Relaxed point defects in ZnGaAlTeSe3 (P1)

Each is one defect in a periodic cell, named by the atoms that it adds and removes. Nearby atoms may have rearranged, and its site needn't be the most stable one. Unless it was free, the lattice is the bulk crystal's, which may come from another functional.

Ga in place of one Te atom (Al7Ga8Se21Te6Zn7, charge +1), relaxed in r2SCAN+rVV10:
49
Lattice="2.8971 8.5209 5.543 8.5625 -2.8792 -5.5422 0.2906 5.5402 -11.0799" pbc="T T T"
Al 9.272 5.776 -14.049
Se 7.738 4.287 -12.781
Se 10.473 7.161 -12.479
Zn 6.073 5.679 -11.373
Zn 11.63 10.929 -11.155
Ga 8.876 2.908 -11.149
Ga 8.936 8.44 -11.086
Se 4.589 4.179 -9.846
Te 7.462 1.334 -9.61
Te 7.561 6.851 -9.576
Se 10.2 9.882 -9.539
Ga 2.34 5.648 -9.421
Al 5.922 8.448 -8.283
Al 5.85 2.847 -8.222
Se 4.469 1.327 -6.983
Se 1.679 4.262 -7.013
Se 7.267 4.357 -7.028
Se 4.438 6.978 -7.043
Se 10.203 6.975 -6.995
Se 7.438 9.842 -7.041
Se 4.599 12.597 -7.031
Zn 8.588 2.869 -5.606
Zn 8.763 8.387 -5.561
Ga 6.042 11.213 -5.638
Ga 5.899 0.048 -5.463
Zn 3.044 2.726 -5.534
Ga 5.88 5.649 -5.518
Zn 3.093 8.418 -5.519
Se 1.46 1.512 -4.099
Se 7.239 1.497 -4.064
Se 1.629 7.091 -4.061
Se 7.249 7.113 -4.101
Te 10.219 4.172 -3.999
Te 4.718 9.768 -3.95
Te 4.563 4.086 -3.912
Al 8.648 5.76 -2.667
Al 3.054 11.33 -2.688
Al 2.81 0.18 -2.614
Al 2.933 5.668 -2.596
Se 1.446 4.242 -1.356
Se 7.234 4.275 -1.408
Se 4.443 7.132 -1.418
Se 10.186 7.144 -1.356
Se 3.929 1.583 -1.041
Zn 5.783 5.665 0.047
Ga 3.088 8.558 0.006
Ga 2.416 3.065 0.624
Se 4.298 4.391 1.533
Te 7.346 7.095 1.657

Ga in place of one Te atom (Al7Ga8Se21Te6Zn7, charge +3), relaxed in r2SCAN+rVV10:
49
Lattice="2.8971 8.5209 5.543 8.5625 -2.8792 -5.5422 0.2906 5.5402 -11.0799" pbc="T T T"
Al 8.596 5.841 -13.496
Se 7.401 4.061 -12.548
Se 10.324 7.072 -12.5
Zn 6.019 5.527 -11.056
Ga 8.836 2.812 -11.011
Ga 8.886 8.495 -11.045
Se 4.466 4.229 -9.644
Se 10.226 9.922 -9.575
Te 7.411 1.265 -9.515
Te 7.566 6.893 -9.484
Ga 2.615 6.123 -8.791
Al 5.843 2.837 -8.161
Al 5.948 8.502 -8.246
Se 4.411 1.31 -6.997
Se 1.655 4.303 -6.973
Se 7.352 4.29 -7.012
Se 4.484 7.022 -6.979
Se 10.194 7.009 -6.998
Se 7.416 9.922 -6.99
Se 4.652 12.657 -6.978
Zn 8.742 2.813 -5.593
Zn 8.748 8.398 -5.565
Ga 5.818 -0.028 -5.538
Zn 3.036 2.717 -5.545
Ga 5.976 5.614 -5.535
Zn 3.047 8.434 -5.481
Ga 6.022 11.271 -5.546
Se 7.26 1.402 -4.184
Se 1.454 1.515 -4.112
Se 1.554 7.14 -4.05
Se 7.221 7.126 -4.121
Te 4.57 4.115 -3.978
Te 10.251 4.156 -3.981
Te 4.678 9.774 -3.945
Al 2.813 0.109 -2.756
Al 2.97 5.742 -2.719
Al 8.597 5.735 -2.733
Al 3.052 11.362 -2.693
Se 1.543 4.179 -1.494
Se 7.194 4.229 -1.454
Se 10.122 7.157 -1.475
Se 4.376 1.426 -1.446
Se 4.438 7.157 -1.449
Ga 3.338 3.194 -0.31
Zn 11.164 5.35 -0.288
Zn 5.789 5.69 -0.027
Ga 3.065 8.568 -0.016
Se 4.229 4.379 1.5
Te 7.353 6.99 1.606

Ga in place of one Te atom (Al7Ga8Se21Te6Zn7, charge +5), loosely relaxed in r2SCAN+rVV10:
49
Lattice="2.8971 8.5209 5.543 8.5625 -2.8792 -5.5422 0.2906 5.5402 -11.0799" pbc="T T T"
Al 8.445 6.025 -13.461
Se 7.348 4.133 -12.593
Se 10.278 7.164 -12.548
Zn 6.05 5.658 -11.093
Ga 8.86 8.584 -11.061
Ga 8.748 2.986 -10.985
Se 4.577 4.117 -9.705
Te 7.45 1.25 -9.595
Se 10.066 4.341 -9.555
Se 10.213 9.995 -9.587
Te 7.59 6.935 -9.48
Al 5.944 8.572 -8.373
Al 5.961 2.74 -8.101
Ga 3.411 5.305 -8.02
Se 4.41 1.293 -7.028
Se 7.377 4.324 -7.033
Se 10.21 7.07 -7.018
Se 7.375 9.942 -7.022
Se 4.6 12.671 -7.037
Se 1.595 4.28 -6.91
Se 4.496 7.094 -6.907
Zn 8.757 2.822 -5.596
Zn 8.709 8.417 -5.615
Ga 5.886 11.236 -5.646
Ga 5.814 -0.041 -5.538
Zn 3.103 2.615 -5.471
Zn 2.87 8.565 -5.461
Ga 6.078 5.567 -5.446
Se 7.18 1.49 -4.227
Se 1.434 1.531 -4.107
Se 7.215 7.182 -4.114
Te 4.549 4.149 -3.974
Te 10.239 4.201 -4.006
Te 4.674 9.741 -3.966
Al 2.806 0.106 -2.786
Al 3.014 11.354 -2.816
Al 2.946 5.793 -2.726
Al 8.599 5.777 -2.739
Se 4.334 1.441 -1.454
Se 1.508 4.217 -1.547
Se 7.16 4.282 -1.475
Se 4.43 7.204 -1.482
Se 10.127 7.211 -1.509
Ga 3.324 3.263 -0.388
Zn 11.105 5.362 -0.361
Zn 5.757 5.74 -0.041
Ga 3.064 8.594 -0.038
Se 4.162 4.421 1.463
Te 7.349 6.989 1.595

Ga in place of one Te atom (Al7Ga8Se21Te6Zn7, charge -1), relaxed in r2SCAN+rVV10:
49
Lattice="2.8971 8.5209 5.543 8.5625 -2.8792 -5.5422 0.2906 5.5402 -11.0799" pbc="T T T"
Al 8.943 5.509 -13.644
Se 7.366 4.126 -12.434
Se 10.31 7.081 -12.445
Zn 5.933 5.554 -11.056
Ga 8.812 2.794 -11.044
Zn 0.446 5.46 -11.035
Ga 8.929 8.449 -11.014
Ga 1.584 7.04 -9.706
Se 4.407 4.262 -9.597
Se 10.246 9.883 -9.61
Te 7.446 1.231 -9.476
Te 7.527 6.901 -9.47
Al 5.816 2.851 -8.234
Al 5.942 8.546 -8.224
Se 4.656 12.57 -7.072
Se 4.453 1.332 -6.968
Se 1.639 4.333 -7.004
Se 7.313 4.251 -6.986
Se 4.472 7.048 -7.018
Se 10.236 6.999 -6.966
Se 7.46 9.91 -6.947
Zn 8.701 2.703 -5.59
Zn 2.985 2.779 -5.586
Ga 5.916 5.672 -5.587
Ga 6.058 11.33 -5.553
Ga 5.928 -0.003 -5.538
Zn 3.077 8.442 -5.506
Zn 8.771 8.391 -5.526
Se 7.285 1.369 -4.088
Se 1.524 1.458 -4.093
Se 1.598 7.098 -4.065
Se 7.248 7.073 -4.111
Te 4.578 4.123 -4
Te 10.241 4.113 -3.996
Te 4.695 9.797 -3.951
Al 2.913 0.071 -2.678
Al 2.968 5.701 -2.669
Al 8.629 5.694 -2.691
Al 3.056 11.394 -2.687
Se 4.406 1.5 -1.473
Se 7.22 4.186 -1.452
Se 1.617 4.197 -1.429
Se 4.457 7.15 -1.446
Se 10.133 7.065 -1.443
Zn 5.817 5.638 -0.03
Ga 3.097 8.539 0.021
Ga 2.964 2.735 0.149
Se 4.339 4.356 1.416
Te 7.398 7.003 1.544

Ga in place of one Te atom (Al7Ga8Se21Te6Zn7, charge -3), relaxed in r2SCAN+rVV10:
49
Lattice="2.8971 8.5209 5.543 8.5625 -2.8792 -5.5422 0.2906 5.5402 -11.0799" pbc="T T T"
Al 8.868 5.63 -13.769
Se 7.377 4.143 -12.492
Se 10.175 7.177 -12.443
Ga 8.816 2.787 -11.101
Zn 5.916 5.521 -11.09
Ga 8.854 8.494 -10.941
Zn 0.709 5.462 -10.699
Te 7.464 1.213 -9.553
Se 4.463 4.128 -9.629
Se 10.281 9.85 -9.534
Te 7.453 6.884 -9.45
Ga 1.86 7.1 -9.415
Al 5.903 2.81 -8.198
Al 5.675 8.378 -8.239
Se 3.765 7.01 -7.646
Se 1.618 4.185 -6.975
Se 7.331 4.229 -6.997
Se 10.204 6.912 -6.954
Se 7.311 9.713 -6.986
Se 4.68 12.603 -6.988
Se 4.462 1.337 -6.945
Se 7.46 -1.426 -6.736
Ga 5.926 6.221 -5.847
Zn 2.975 8.387 -5.753
Zn 8.657 2.776 -5.585
Ga 6.075 11.235 -5.573
Ga 5.96 0.037 -5.507
Zn 3.098 2.823 -5.479
Zn 8.738 8.321 -5.494
Se 1.564 1.447 -4.069
Se 7.158 1.528 -4.052
Te 4.67 4.341 -4.105
Se 1.587 7.118 -4.15
Te 4.62 9.68 -4.079
Te 10.294 4.117 -3.951
Se 7.466 7.124 -3.842
Al 2.986 5.728 -2.744
Al 3.044 11.268 -2.679
Al 2.934 0.07 -2.642
Al 8.855 5.791 -2.534
Se 1.582 4.296 -1.466
Se 4.45 7.191 -1.467
Se 4.382 1.528 -1.45
Se 7.296 4.295 -1.426
Zn 5.833 5.706 -0.068
Ga 3.117 8.53 0.048
Ga 2.868 2.854 0.12
Se 4.378 4.404 1.345
Te 7.408 7.007 1.565

Ga in place of one Te atom (Al7Ga8Se21Te6Zn7, charge +2, atomic moments summing to 0.6 μB), loosely relaxed in r2SCAN+rVV10:
49
Lattice="2.8971 8.5209 5.543 8.5625 -2.8792 -5.5422 0.2906 5.5402 -11.0799" pbc="T T T"
Al 8.545 5.89 -13.47
Se 7.417 4.065 -12.553
Se 10.32 7.073 -12.507
Zn 5.993 5.585 -11.143
Ga 8.869 2.803 -11.024
Ga 8.888 8.504 -11.045
Se 4.486 4.258 -9.675
Se 10.243 9.921 -9.58
Te 7.428 1.262 -9.532
Te 7.557 6.906 -9.501
Ga 2.681 6.246 -8.96
Al 5.952 8.564 -8.266
Al 5.858 2.851 -8.191
Se 4.423 1.332 -7.018
Se 1.673 4.301 -6.986
Se 7.34 4.299 -7.007
Se 10.216 7.01 -6.997
Se 4.476 7.055 -7.022
Se 7.451 9.933 -6.986
Se 4.683 12.703 -6.978
Ga 5.814 -0.023 -5.551
Zn 3.029 2.729 -5.554
Zn 8.752 2.79 -5.622
Zn 8.759 8.395 -5.565
Ga 6.039 11.29 -5.564
Ga 5.94 5.625 -5.549
Zn 3.028 8.417 -5.488
Se 7.239 1.417 -4.188
Se 1.48 1.499 -4.106
Se 7.221 7.122 -4.133
Te 4.578 4.107 -3.98
Te 10.254 4.159 -3.99
Se 1.588 7.094 -4.029
Te 4.676 9.785 -3.978
Al 2.901 0.152 -2.725
Al 8.605 5.734 -2.744
Al 3.075 11.369 -2.685
Al 2.958 5.661 -2.632
Se 4.389 1.539 -1.462
Se 7.203 4.233 -1.465
Se 4.442 7.146 -1.46
Se 10.128 7.162 -1.487
Se 1.551 4.141 -1.405
Zn 11.178 5.361 -0.29
Zn 5.748 5.642 -0.024
Ga 3.095 8.561 -0.012
Ga 2.945 2.766 0.15
Se 4.26 4.379 1.476
Te 7.348 6.996 1.57

Ga in place of one Te atom (Al7Ga8Se21Te6Zn7, charge +4, atomic moments summing to 0.6 μB), loosely relaxed in r2SCAN+rVV10:
49
Lattice="2.8971 8.5209 5.543 8.5625 -2.8792 -5.5422 0.2906 5.5402 -11.0799" pbc="T T T"
Al 8.494 5.975 -13.461
Se 7.386 4.102 -12.586
Se 10.3 7.131 -12.521
Zn 6.036 5.585 -11.087
Ga 8.805 2.895 -11.015
Ga 8.876 8.548 -11.043
Se 4.551 4.144 -9.693
Te 7.426 1.267 -9.561
Se 10.218 9.97 -9.573
Te 7.566 6.918 -9.488
Ga 3.002 5.732 -8.495
Al 5.935 8.539 -8.304
Al 5.901 2.793 -8.114
Se 4.41 1.297 -7.017
Se 7.369 4.312 -7.019
Se 10.192 7.039 -7.008
Se 7.4 9.925 -7.011
Se 4.631 12.683 -6.988
Se 1.639 4.283 -6.938
Se 4.49 7.062 -6.94
Zn 8.755 2.827 -5.59
Zn 8.722 8.401 -5.582
Ga 5.967 11.252 -5.602
Ga 5.809 -0.029 -5.533
Zn 3.085 2.674 -5.515
Ga 6.02 5.594 -5.498
Zn 2.97 8.504 -5.477
Se 7.209 1.466 -4.208
Se 1.445 1.539 -4.114
Se 7.208 7.155 -4.112
Te 4.56 4.142 -3.973
Te 10.247 4.19 -3.986
Se 1.526 7.189 -4.044
Te 4.672 9.776 -3.957
Al 2.803 0.124 -2.766
Al 2.953 5.781 -2.725
Al 8.594 5.764 -2.73
Al 3.028 11.368 -2.742
Se 1.525 4.207 -1.522
Se 7.174 4.264 -1.455
Se 4.426 7.197 -1.469
Se 10.122 7.197 -1.491
Se 4.357 1.444 -1.449
Ga 3.337 3.245 -0.354
Zn 11.129 5.37 -0.316
Zn 5.768 5.737 -0.037
Ga 3.06 8.593 -0.023
Se 4.196 4.412 1.481
Te 7.343 7.003 1.608

Ga in place of one Zn atom (Al7Ga8Se21Te7Zn6, charge +1), loosely relaxed in r2SCAN+rVV10:
49
Lattice="2.8971 8.5209 5.543 8.5625 -2.8792 -5.5422 0.2906 5.5402 -11.0799" pbc="T T T"
Al 8.801 5.619 -13.736
Se 7.407 4.1 -12.513
Se 10.325 7.034 -12.532
Ga 8.853 2.791 -11.057
Zn 5.987 5.535 -11.075
Ga 8.926 8.428 -11.112
Se 4.479 4.249 -9.608
Se 10.277 9.891 -9.646
Te 7.448 1.248 -9.509
Te 1.883 6.9 -9.512
Te 7.574 6.916 -9.497
Al 5.855 2.851 -8.214
Al 5.944 8.503 -8.216
Se 4.43 1.338 -6.987
Se 1.672 4.298 -6.979
Se 7.337 4.282 -6.977
Se 4.525 7.006 -6.979
Se 10.207 7.01 -6.999
Se 7.425 9.944 -6.979
Se 4.613 12.665 -6.966
Zn 2.991 2.767 -5.555
Zn 8.676 2.766 -5.556
Zn 8.765 8.419 -5.558
Ga 5.829 0.049 -5.493
Ga 5.961 5.674 -5.53
Zn 3.077 8.402 -5.532
Ga 6.077 11.316 -5.49
Se 1.479 1.485 -4.088
Se 7.179 1.466 -4.08
Se 1.579 7.118 -4.067
Se 7.274 7.122 -4.083
Te 4.574 4.132 -3.975
Te 10.269 4.129 -3.98
Te 4.672 9.775 -3.964
Al 2.866 0.114 -2.707
Al 2.962 5.727 -2.688
Al 8.635 5.703 -2.717
Al 3.1 11.375 -2.654
Se 1.537 4.219 -1.453
Se 4.358 1.499 -1.436
Se 7.219 4.238 -1.446
Se 10.138 7.136 -1.415
Se 4.444 7.157 -1.443
Ga 0.013 0.014 0.001
Ga 2.998 2.93 -0.027
Zn 5.768 5.656 -0.012
Ga 3.076 8.564 -0.002
Se 4.277 4.344 1.461
Te 7.361 6.992 1.59

Ga in place of one Zn atom (Al7Ga8Se21Te7Zn6, charge -1), relaxed in r2SCAN+rVV10:
49
Lattice="2.8971 8.5209 5.543 8.5625 -2.8792 -5.5422 0.2906 5.5402 -11.0799" pbc="T T T"
Al 8.852 5.64 -13.832
Se 7.411 4.178 -12.584
Se 10.305 7.049 -12.491
Ga 8.823 2.865 -11.123
Zn 5.976 5.529 -11.104
Ga 8.968 8.424 -10.954
Te 1.709 6.833 -9.678
Te 7.479 1.323 -9.558
Se 4.486 4.241 -9.635
Te 7.524 6.843 -9.488
Se 10.059 9.739 -9.255
Al 5.856 2.88 -8.224
Al 5.943 8.467 -8.206
Se 7.141 -0.993 -7.253
Se 4.898 12.519 -7.133
Se 4.354 1.486 -6.976
Se 1.645 4.292 -6.973
Se 7.342 4.287 -6.959
Se 4.482 6.981 -7.003
Se 10.264 6.88 -6.879
Se 7.466 9.839 -6.948
Ga 5.841 0.144 -5.62
Zn 2.948 2.846 -5.489
Zn 8.699 2.812 -5.507
Ga 5.939 5.689 -5.545
Zn 3.094 8.423 -5.549
Zn 8.811 8.353 -5.533
Ga 6.131 11.281 -5.537
Se 7.163 1.524 -4.097
Se 1.612 7.13 -4.086
Se 7.248 7.109 -4.1
Se 1.549 1.448 -4.012
Te 4.666 9.794 -3.974
Te 10.259 4.148 -3.868
Te 4.585 4.167 -3.935
Al 3.018 0.07 -2.699
Al 2.973 5.763 -2.659
Al 8.66 5.822 -2.641
Al 3.056 11.303 -2.577
Se 4.408 1.552 -1.43
Se 1.56 4.277 -1.415
Se 7.313 4.267 -1.368
Se 4.481 7.147 -1.39
Ga 11.045 5.324 -0.371
Ga 2.942 2.858 0.024
Zn 5.799 5.626 0.033
Ga 3.137 8.503 0.116
Se 4.281 4.301 1.462
Te 7.481 7.035 1.488

Al in place of one Se atom (Al8Ga7Se20Te7Zn7, charge +1), loosely relaxed in r2SCAN+rVV10:
49
Lattice="2.8971 8.5209 5.543 8.5625 -2.8792 -5.5422 0.2906 5.5402 -11.0799" pbc="T T T"
Al 8.898 5.59 -13.877
Se 7.452 4.167 -12.59
Se 10.305 7.012 -12.384
Ga 8.844 2.787 -11.16
Zn 6.003 5.577 -11.151
Ga 8.923 8.605 -10.962
Zn 0.396 5.729 -10.946
Se 10.039 4.286 -9.673
Te 7.491 1.244 -9.565
Se 4.556 4.285 -9.577
Te 2.171 7.2 -9.64
Se 10.354 9.956 -9.564
Te 7.283 7.214 -9.495
Al 5.907 2.825 -8.222
Al 3.735 10.721 -8.165
Al 5.664 8.816 -8.03
Se 4.449 1.317 -7.018
Se 1.711 4.292 -7.029
Se 7.405 4.25 -7
Se 10.223 6.946 -7.039
Se 4.559 6.945 -6.931
Se 7.494 9.951 -6.911
Se 4.676 12.661 -6.85
Zn 8.618 2.541 -5.698
Ga 5.763 -0.123 -5.567
Zn 3.007 2.737 -5.593
Zn 8.82 8.365 -5.563
Ga 6.025 5.614 -5.526
Zn 3.155 8.284 -5.468
Ga 6.206 11.29 -5.4
Se 7.12 1.36 -4.15
Se 1.477 1.399 -4.147
Te 10.324 3.969 -4.094
Se 7.405 7.002 -4.089
Te 4.55 4.125 -4.001
Te 4.714 9.748 -3.951
Al 2.902 0.006 -2.805
Al 2.851 5.734 -2.812
Al 3.117 11.359 -2.664
Al 8.732 5.635 -2.649
Se 4.372 1.394 -1.58
Se 1.559 4.145 -1.589
Se 4.445 7.064 -1.584
Se 7.274 4.126 -1.539
Se 10.179 7.107 -1.446
Ga 3.49 3.381 -0.206
Zn 5.355 5.204 -0.196
Ga 3.177 8.504 -0.135
Te 7.12 6.753 1.383

Al in place of one Se atom (Al8Ga7Se20Te7Zn7, charge +3), loosely relaxed in r2SCAN+rVV10:
49
Lattice="2.8971 8.5209 5.543 8.5625 -2.8792 -5.5422 0.2906 5.5402 -11.0799" pbc="T T T"
Zn 8.804 2.664 -16.536
Al 8.837 5.589 -13.793
Se 7.434 4.158 -12.504
Se 10.314 6.989 -12.379
Ga 8.858 2.772 -11.088
Zn 5.975 5.536 -11.072
Ga 8.904 8.574 -10.968
Te 7.465 1.226 -9.558
Se 4.519 4.268 -9.558
Te 1.987 6.871 -9.453
Te 7.263 7.199 -9.525
Se 10.272 9.904 -9.524
Al 5.909 2.827 -8.223
Al 3.708 10.725 -8.181
Al 5.658 8.791 -8.076
Se 10.192 6.926 -7.055
Se 4.474 1.298 -7.017
Se 1.677 4.288 -7.01
Se 7.402 4.294 -7.031
Se 7.462 9.956 -6.955
Se 4.538 6.966 -6.929
Se 4.685 12.646 -6.887
Ga 5.911 0.002 -5.578
Zn 8.588 2.695 -5.636
Zn 3.045 2.761 -5.632
Zn 8.805 8.379 -5.6
Ga 6.028 5.636 -5.539
Zn 3.163 8.27 -5.411
Ga 6.203 11.274 -5.41
Se 1.509 1.437 -4.169
Se 7.192 1.439 -4.092
Te 10.362 4.005 -4.114
Se 7.403 7.029 -4.098
Se 1.522 7.116 -4.05
Te 4.619 4.072 -4.01
Te 4.726 9.759 -3.941
Al 2.876 -0.001 -2.867
Al 2.97 5.666 -2.823
Al 8.8 5.682 -2.713
Al 3.102 11.335 -2.653
Se 4.316 1.415 -1.551
Se 1.471 4.226 -1.569
Se 7.312 4.177 -1.58
Se 4.43 7.125 -1.577
Se 10.245 7.125 -1.453
Zn 6.169 5.982 -0.473
Ga 2.6 2.562 -0.396
Ga 3.159 8.571 -0.125
Te 7.434 6.893 1.532

Al in place of one Se atom (Al8Ga7Se20Te7Zn7, charge +5), relaxed in r2SCAN+rVV10:
49
Lattice="2.8971 8.5209 5.543 8.5625 -2.8792 -5.5422 0.2906 5.5402 -11.0799" pbc="T T T"
Al 6.497 3.014 -14.092
Al 8.897 5.739 -13.872
Se 10.298 7.074 -12.467
Se 7.517 4.237 -12.374
Ga 8.748 8.361 -11.139
Ga 8.988 2.646 -10.956
Zn 5.833 5.655 -11.027
Se 10.375 9.709 -9.628
Te 7.401 1.264 -9.505
Se 4.505 4.319 -9.506
Te 1.878 6.881 -9.479
Te 7.59 6.83 -9.403
Al 5.507 8.06 -8.572
Al 5.821 2.827 -8.127
Se 4.379 1.285 -6.992
Se 1.736 4.257 -6.956
Se 7.335 4.268 -6.971
Se 10.216 6.826 -6.987
Se 4.543 12.607 -6.98
Se 4.43 6.937 -6.855
Ga 5.96 0.131 -5.62
Zn 3.037 2.703 -5.483
Zn 8.664 2.764 -5.543
Ga 5.96 5.585 -5.498
Zn 3.002 8.416 -5.491
Zn 9.085 7.947 -5.221
Ga 5.676 11.76 -5.091
Se 1.463 1.439 -4.073
Se 7.094 1.525 -4.048
Se 1.526 7.123 -4.028
Se 7.201 7.094 -4.045
Te 4.557 4.101 -3.928
Te 10.229 4.076 -3.918
Te 4.706 9.721 -3.93
Al 2.923 5.696 -2.676
Al 8.582 5.671 -2.682
Al 2.763 0.178 -2.541
Al 3.167 11.235 -2.444
Se 7.129 4.141 -1.5
Se 1.439 4.209 -1.487
Se 4.449 7.109 -1.453
Se 10.081 7.129 -1.468
Se 4.325 1.573 -1.425
Zn 0.026 0.133 -0.084
Zn 5.589 5.408 -0.149
Ga 2.836 2.944 -0.032
Ga 3.111 8.423 0.07
Te 7.117 7.095 1.393
Se 4.154 4.34 1.505

Al in place of one Se atom (Al8Ga7Se20Te7Zn7, charge -1), relaxed in r2SCAN+rVV10:
49
Lattice="2.8971 8.5209 5.543 8.5625 -2.8792 -5.5422 0.2906 5.5402 -11.0799" pbc="T T T"
Al 8.889 5.63 -13.758
Se 7.432 4.143 -12.554
Se 10.36 7.051 -12.455
Zn 5.868 5.493 -11.153
Ga 8.844 2.8 -11.112
Ga 8.934 8.413 -11.005
Zn 11.513 11.033 -11.037
Se 4.414 4.144 -9.747
Te 7.505 6.793 -9.563
Te 1.835 6.889 -9.559
Te 7.479 1.279 -9.522
Se 10.062 9.85 -9.423
Al 5.862 2.919 -8.298
Al 5.993 8.409 -8.202
Se 1.612 4.337 -7.09
Se 4.463 1.442 -7.026
Se 10.192 6.92 -6.985
Se 4.533 6.951 -6.958
Se 7.244 -1.258 -6.914
Se 7.385 4.273 -6.941
Se 7.449 9.793 -6.943
Ga 5.827 11.247 -5.755
Zn 3.027 2.911 -5.7
Ga 5.87 0.147 -5.539
Zn 8.768 2.79 -5.469
Ga 6.003 5.673 -5.508
Zn 3.135 8.398 -5.486
Zn 8.811 8.364 -5.536
Se 1.55 1.637 -4.261
Se 1.604 7.078 -4.087
Se 7.231 1.532 -4.039
Te 4.588 4.133 -3.979
Se 7.334 7.078 -4.044
Te 4.683 9.727 -3.887
Te 10.443 4.203 -3.827
Al 2.758 0.149 -2.806
Al 2.99 5.727 -2.674
Al 3.03 11.323 -2.687
Al 8.719 5.782 -2.579
Se 4.324 1.521 -1.491
Se 7.283 4.239 -1.417
Se 1.572 4.262 -1.402
Se 4.48 7.111 -1.395
Ga 2.989 2.872 0.009
Zn 5.852 5.646 0.041
Ga 3.153 8.611 -0.006
Se 4.355 4.293 1.477
Te 7.398 7.12 1.555
Al 4.049 7.234 4.017

Al in place of one Se atom (Al8Ga7Se20Te7Zn7, charge -3), loosely relaxed in r2SCAN+rVV10:
49
Lattice="2.8971 8.5209 5.543 8.5625 -2.8792 -5.5422 0.2906 5.5402 -11.0799" pbc="T T T"
Al 8.884 5.506 -13.877
Se 7.418 4.105 -12.543
Se 10.216 6.999 -12.476
Zn 5.861 5.516 -11.202
Ga 8.85 2.795 -11.118
Ga 8.869 8.417 -11.018
Te 1.847 6.912 -9.763
Se 4.525 4.243 -9.583
Te 7.554 1.254 -9.476
Te 7.313 6.998 -9.529
Se 10.137 9.837 -9.533
Se 4.559 10.468 -8.85
Al 5.933 2.905 -8.257
Al 5.963 8.709 -8.04
Al 4.459 12.455 -7.223
Se 1.629 4.313 -7.074
Se 4.501 1.421 -7.036
Se 10.188 6.96 -6.973
Se 4.521 7.071 -6.974
Se 7.371 4.317 -6.944
Se 7.604 9.868 -6.803
Zn 2.998 2.826 -5.682
Zn 3.126 13.775 -5.681
Ga 5.904 0.049 -5.594
Zn 8.741 2.717 -5.586
Ga 6.021 11.438 -5.632
Ga 5.937 5.709 -5.549
Zn 3.095 8.465 -5.497
Zn 8.843 8.351 -5.445
Se 1.577 1.506 -4.241
Se 7.219 1.466 -4.118
Se 1.571 7.121 -4.104
Te 4.532 4.166 -4.014
Te 10.207 4.204 -3.954
Se 7.247 7.099 -4.047
Te 4.679 9.758 -3.903
Al 2.844 -0.028 -2.801
Al 2.888 5.715 -2.662
Al 3.033 11.333 -2.706
Al 8.568 5.733 -2.595
Se 4.418 1.354 -1.704
Se 10.117 7.139 -1.474
Se 1.585 4.212 -1.428
Se 7.145 4.202 -1.394
Se 4.426 7.046 -1.361
Ga 3.102 8.57 -0.003
Ga 3.527 3.065 0.064
Zn 5.628 5.531 0.195
Te 7.43 6.994 1.418

Al in place of one Se atom (Al8Ga7Se20Te7Zn7, charge +2, atomic moments summing to 0.5 μB), loosely relaxed in r2SCAN+rVV10:
49
Lattice="2.8971 8.5209 5.543 8.5625 -2.8792 -5.5422 0.2906 5.5402 -11.0799" pbc="T T T"
Zn 8.836 2.697 -16.578
Al 8.834 5.54 -13.836
Se 7.413 4.153 -12.508
Se 10.321 6.973 -12.45
Ga 8.844 2.768 -11.112
Zn 5.95 5.56 -11.102
Ga 8.918 8.541 -10.994
Se 4.501 4.257 -9.578
Se 10.294 9.889 -9.575
Te 7.47 1.224 -9.549
Te 1.957 6.892 -9.521
Te 7.299 7.167 -9.518
Al 3.718 10.634 -8.341
Al 5.883 2.82 -8.24
Al 5.699 8.771 -8.083
Se 4.451 1.297 -7.022
Se 1.679 4.258 -7.001
Se 7.379 4.263 -7.032
Se 10.208 6.927 -7.041
Se 4.536 6.955 -6.966
Se 7.488 9.953 -6.958
Se 4.658 12.597 -6.938
Zn 8.62 2.624 -5.707
Ga 5.884 0.003 -5.576
Zn 3.03 2.737 -5.598
Ga 5.997 5.616 -5.556
Zn 8.81 8.373 -5.592
Zn 3.156 8.281 -5.464
Ga 6.183 11.274 -5.445
Se 1.497 1.431 -4.136
Se 7.189 1.434 -4.113
Te 10.323 4.004 -4.122
Se 7.379 7.015 -4.121
Se 1.53 7.113 -4.091
Te 4.589 4.09 -3.998
Te 4.721 9.745 -3.964
Al 2.899 5.648 -2.782
Al 2.884 0.077 -2.745
Al 8.754 5.669 -2.71
Al 3.105 11.329 -2.67
Se 1.508 4.131 -1.553
Se 7.276 4.167 -1.557
Se 4.415 7.106 -1.57
Se 4.313 1.479 -1.456
Se 10.194 7.118 -1.47
Zn 6.113 5.948 -0.408
Ga 3.167 8.558 -0.099
Ga 3.033 3.052 0.037
Te 7.391 6.944 1.559

Al in place of one Se atom (Al8Ga7Se20Te7Zn7, charge +4, atomic moments summing to 0.4 μB), loosely relaxed in r2SCAN+rVV10:
49
Lattice="2.8971 8.5209 5.543 8.5625 -2.8792 -5.5422 0.2906 5.5402 -11.0799" pbc="T T T"
Al 6.953 3.389 -14.538
Al 8.851 5.689 -13.793
Se 10.304 7.078 -12.48
Se 7.467 4.213 -12.329
Ga 8.78 8.359 -11.114
Ga 8.93 2.683 -10.966
Zn 5.838 5.628 -11.016
Se 10.351 9.645 -9.632
Te 7.41 1.262 -9.473
Se 4.496 4.305 -9.492
Te 1.874 6.909 -9.487
Te 7.566 6.848 -9.392
Al 5.476 8.042 -8.59
Al 5.804 2.808 -8.124
Se 4.347 1.302 -6.984
Se 1.674 4.256 -6.955
Se 7.322 4.26 -6.976
Se 10.205 6.815 -6.974
Se 4.546 12.617 -6.978
Se 4.428 6.932 -6.836
Zn 8.55 -2.791 -5.578
Ga 5.854 0.079 -5.567
Zn 2.989 2.724 -5.491
Zn 8.637 2.756 -5.535
Ga 5.957 5.58 -5.496
Zn 2.997 8.436 -5.49
Zn 9.099 7.963 -5.215
Ga 5.671 11.752 -5.101
Se 1.447 1.436 -4.063
Se 7.102 1.482 -4.053
Se 1.539 7.113 -4.028
Se 7.218 7.079 -4.049
Te 4.541 4.099 -3.928
Te 10.225 4.069 -3.921
Te 4.716 9.712 -3.925
Al 2.919 5.694 -2.667
Al 8.589 5.66 -2.668
Al 2.782 0.152 -2.566
Al 3.125 11.23 -2.477
Se 7.142 4.137 -1.476
Se 1.44 4.207 -1.471
Se 4.449 7.101 -1.45
Se 4.328 1.551 -1.425
Se 10.059 7.126 -1.44
Zn 5.641 5.454 -0.115
Ga 2.864 2.947 -0.035
Ga 3.107 8.418 0.07
Se 4.17 4.351 1.495
Te 7.131 7.029 1.468
